Relaxed structures from a DFT study of 4H-SiC (P63mc) with Te on 2.08% of the C sites (1.0×10²¹ cm⁻³); periodic array of neutral dopants, site beside 4 Si (hexagonal), at the undoped r2SCAN lattice

They can include metastable forms, forms that only their symmetry keeps from distorting, and reference structures, such as a clean host or a free molecule. Many lattices were held, and may come from another functional.

A doped cell (47 C, 48 Si and 1 Te atoms), relaxed in r2SCAN on the undoped crystal's lattice:
96
Lattice="0 0 -10.0772 -9.2335 -5.3309 0 -9.2335 5.3309 0" pbc="T T T"
Si -13.866 -2.652 -10.068
Si -12.315 -0.013 -10.067
Si -9.23 -0.02 -10.068
Si -6.169 0.003 -10.067
C -9.196 -5.309 -8.276
C -3.117 0.024 -8.257
C -10.771 2.619 -8.257
C -10.779 -2.668 -8.191
C -7.684 -2.664 -8.197
C -4.602 -2.657 -8.19
C -15.382 0.009 -8.197
C -12.313 -0.01 -8.184
C -9.233 -0.015 -8.184
C -6.165 0.003 -8.184
C -7.7 2.661 -8.191
C -4.63 2.673 -8.184
Si -1.54 -0.889 -7.954
Si -12.326 -3.539 -7.568
Si -9.226 -3.542 -7.572
Si -6.143 -3.547 -7.56
Si -16.914 -0.888 -7.572
Si -10.775 -0.897 -7.552
Si -4.63 -0.883 -7.568
Si -12.313 1.763 -7.568
Si -9.228 1.756 -7.568
Si -6.164 1.778 -7.552
Si -13.86 -0.882 -7.544
Si -7.694 -0.9 -7.544
C -12.365 -3.487 -5.663
C -9.227 -3.469 -5.697
C -6.105 -3.525 -5.69
C -16.851 -0.925 -5.697
C -13.87 -0.873 -5.659
C -10.78 -0.899 -5.66
C -7.691 -0.913 -5.659
C -4.689 -0.881 -5.664
C -12.341 1.71 -5.664
C -9.202 1.696 -5.663
C -6.169 1.775 -5.66
Te -1.417 -0.818 -5.605
Si -10.771 -2.663 -5.036
Si -7.65 -2.702 -4.999
Si -4.612 -2.663 -5.034
Si -13.902 -2.612 -5.035
Si -12.338 -0.056 -5.034
Si -9.213 -0.071 -5.035
Si -6.217 0.004 -5.034
Si -15.399 0.057 -4.999
Si -7.692 2.665 -5.036
Si -3.415 0.194 -4.903
Si -10.773 2.277 -4.903
Si -8.611 -4.972 -4.774
C -10.77 -2.668 -3.15
C -4.616 -2.665 -3.149
C -7.675 -2.607 -3.114
C -15.329 -0.013 -3.114
C -12.304 -0.016 -3.147
C -9.234 -0.012 -3.147
C -6.166 0.015 -3.147
C -3.13 0.026 -3.085
C 0 0 -3.05
C -10.776 2.607 -3.085
C -7.695 2.669 -3.15
C -4.627 2.671 -3.147
Si -7.639 -4.41 -2.576
Si -10.774 -4.434 -2.512
Si -15.383 -1.764 -2.505
Si -12.319 -1.785 -2.516
Si -9.219 -1.778 -2.505
Si -6.153 -1.753 -2.503
Si -3.09 -1.784 -2.52
Si -10.771 0.83 -2.486
Si -13.828 0.879 -2.503
Si -7.706 0.886 -2.516
Si -4.667 0.919 -2.486
Si -9.227 3.549 -2.512
C -7.654 -4.419 -0.654
C -10.778 -4.435 -0.63
C -12.321 -1.783 -0.621
C -9.234 -1.787 -0.614
C -6.139 -1.766 -0.613
C -3.071 -1.773 -0.637
C -10.771 0.846 -0.618
C -13.832 0.897 -0.613
C -7.705 0.884 -0.621
C -4.653 0.911 -0.618
C -9.23 3.546 -0.63
C -6.165 3.559 -0.614
Si -9.188 -5.305 -0.077
Si -3.108 0.024 -0.058
Si -10.767 2.627 -0.058
Si -10.778 -2.665 0
Si -7.68 -2.667 -0.005
Si -4.606 -2.659 0.001
Si -15.383 0.014 -0.005
Si -7.697 2.661 0

A doped cell (47 C, 48 Si and 1 Te atoms), relaxed in r2SCAN on the undoped crystal's lattice:
96
Lattice="0 0 -10.0772 -9.2335 -5.3309 0 -9.2335 5.3309 0" pbc="T T T"
Si -4.624 -2.67 -10.066
Si -12.307 -0.004 -10.063
Si -6.16 -0.004 -10.063
Si -4.61 2.661 -10.066
Te -9.233 -5.179 -8.167
C -10.861 -2.629 -8.233
C -7.606 -2.629 -8.233
C -15.298 -0.011 -8.188
C -12.282 -0.013 -8.184
C -6.185 -0.013 -8.184
C -3.169 -0.011 -8.188
C -9.233 0.082 -8.228
C -10.814 2.611 -8.19
C -7.653 2.611 -8.19
C -13.846 2.654 -8.182
C -4.621 2.654 -8.182
Si -13.777 -0.905 -7.559
Si -4.69 -0.905 -7.559
Si -12.338 1.724 -7.558
Si -6.129 1.724 -7.558
Si -15.378 1.776 -7.562
Si -9.233 1.794 -7.562
Si -3.089 1.776 -7.562
Si -10.697 -0.877 -7.536
Si -7.77 -0.877 -7.536
Si -16.596 -1.077 -7.437
Si -1.871 -1.077 -7.437
Si -9.233 -2.813 -7.333
C -6.161 -3.558 -5.66
C -13.835 -0.894 -5.664
C -4.632 -0.894 -5.664
C -12.323 1.772 -5.663
C -9.233 1.791 -5.662
C -6.144 1.772 -5.663
C -3.072 1.773 -5.66
C -9.233 -3.499 -5.587
C -10.786 -0.861 -5.641
C -7.681 -0.861 -5.641
C -1.585 -0.914 -5.607
C -7.649 4.417 -5.607
Si -9.233 -5.325 -5.058
Si -13.844 -2.668 -5.039
Si -4.623 -2.668 -5.039
Si -10.788 -2.632 -5.009
Si -7.679 -2.632 -5.009
Si -15.353 0.003 -5.022
Si -12.316 0.006 -5.025
Si -9.233 0.005 -5.033
Si -6.151 0.006 -5.025
Si -3.114 0.003 -5.022
Si -10.787 2.637 -5.02
Si -7.68 2.637 -5.02
C -15.365 -0.003 -3.153
C -3.102 -0.003 -3.153
C -10.786 2.647 -3.152
C -7.681 2.647 -3.152
C -9.233 5.326 -3.156
C -4.616 -2.666 -3.15
C -10.787 -2.644 -3.142
C -7.68 -2.644 -3.142
C -12.319 0.004 -3.141
C -9.233 0.003 -3.143
C -6.148 0.004 -3.141
C -4.618 2.665 -3.15
Si -16.888 0.909 -2.576
Si -1.579 0.909 -2.576
Si -9.233 3.506 -2.572
Si -12.326 -1.766 -2.509
Si -9.233 -1.771 -2.511
Si -6.141 -1.766 -2.509
Si -3.083 -1.78 -2.518
Si -13.841 0.894 -2.506
Si -10.778 0.876 -2.511
Si -7.689 0.876 -2.511
Si -4.626 0.894 -2.506
Si -6.15 3.551 -2.518
C -16.886 0.903 -0.702
C -1.581 0.903 -0.702
C -9.233 3.5 -0.688
C -12.323 -1.77 -0.629
C -9.233 -1.773 -0.618
C -6.144 -1.77 -0.629
C -13.844 0.889 -0.617
C -10.781 0.884 -0.63
C -7.686 0.884 -0.63
C -4.623 0.889 -0.617
C -12.315 3.55 -0.625
C -6.152 3.55 -0.625
Si -9.233 5.323 -0.442
Si -10.788 -2.655 -0.011
Si -7.679 -2.655 -0.011
Si -15.372 -0.007 -0.007
Si -9.233 0.023 0
Si -3.095 -0.007 -0.007
Si -10.786 2.65 -0.007
Si -7.681 2.65 -0.007

A doped cell (47 C, 48 Si and 1 Te atoms), relaxed in r2SCAN on the undoped crystal's lattice:
96
Lattice="0 0 -10.0772 -9.2335 -5.3309 0 -9.2335 5.3309 0" pbc="T T T"
Si -13.863 -2.656 -10.072
Si -7.682 -2.656 -10.072
Si -15.374 0.006 -10.072
Si -12.313 -0.016 -10.072
Si -9.232 -0.016 -10.072
Si -6.17 0.006 -10.072
C -9.191 -5.307 -8.259
C -3.12 0.024 -8.259
C -10.772 2.617 -8.259
C -10.772 -2.671 -8.188
C -7.685 -2.661 -8.188
C -4.612 -2.663 -8.188
C -15.38 0.006 -8.188
C -12.311 -0.011 -8.188
C -9.234 -0.011 -8.188
C -6.165 0.006 -8.188
C -7.699 2.668 -8.188
C -4.626 2.67 -8.188
Si -1.539 -0.888 -7.974
Si -6.15 -3.551 -7.555
Si -12.323 -3.541 -7.57
Si -9.222 -3.541 -7.57
Si -16.911 -0.885 -7.57
Si -13.85 -0.888 -7.553
Si -10.772 -0.895 -7.555
Si -7.695 -0.888 -7.553
Si -4.634 -0.885 -7.57
Si -12.316 1.76 -7.57
Si -9.228 1.76 -7.57
Si -6.162 1.78 -7.555
C -12.346 -3.479 -5.672
C -9.199 -3.479 -5.672
C -6.141 -3.545 -5.666
C -16.846 -0.896 -5.672
C -13.85 -0.888 -5.664
C -10.772 -0.905 -5.666
C -7.695 -0.888 -5.664
C -4.699 -0.896 -5.672
C -12.359 1.71 -5.672
C -9.186 1.71 -5.672
C -6.17 1.785 -5.666
Te -1.539 -0.888 -5.614
Si -10.772 -2.66 -5.031
Si -4.621 -2.668 -5.031
Si -13.891 -2.634 -5.027
Si -7.654 -2.634 -5.027
Si -12.319 -0.051 -5.027
Si -9.226 -0.051 -5.027
Si -15.341 0.019 -5.027
Si -6.204 0.019 -5.027
Si -7.69 2.663 -5.031
Si -8.814 -5.089 -4.863
Si -3.497 0.242 -4.863
Si -10.772 2.181 -4.863
C -9.196 -5.309 -3.071
C -10.772 -2.667 -3.148
C -4.616 -2.665 -3.148
C -13.864 -2.649 -3.142
C -7.681 -2.649 -3.142
C -15.368 0.004 -3.142
C -12.319 -0.02 -3.142
C -9.226 -0.02 -3.142
C -6.176 0.004 -3.142
C -3.115 0.022 -3.071
C -10.772 2.622 -3.071
C -7.696 2.666 -3.148
Si -10.772 -4.434 -2.511
Si -7.643 -4.413 -2.501
Si -15.388 -1.762 -2.509
Si -12.325 -1.784 -2.509
Si -9.22 -1.784 -2.509
Si -6.157 -1.762 -2.509
Si -3.085 -1.781 -2.511
Si -10.772 0.829 -2.501
Si -13.838 0.88 -2.509
Si -7.707 0.88 -2.509
Si -4.668 0.918 -2.501
Si -9.226 3.55 -2.511
C -10.772 -4.438 -0.63
C -7.657 -4.421 -0.625
C -15.397 -1.768 -0.618
C -12.315 -1.788 -0.618
C -9.23 -1.788 -0.618
C -6.148 -1.768 -0.618
C -3.082 -1.779 -0.63
C -10.772 0.845 -0.625
C -13.838 0.891 -0.618
C -7.706 0.891 -0.618
C -4.655 0.91 -0.625
C -9.229 3.552 -0.63
Si -9.199 -5.311 -0.06
Si -3.113 0.02 -0.06
Si -10.772 2.625 -0.06
Si -10.772 -2.668 0
Si -4.615 -2.664 0
Si -7.696 2.667 0
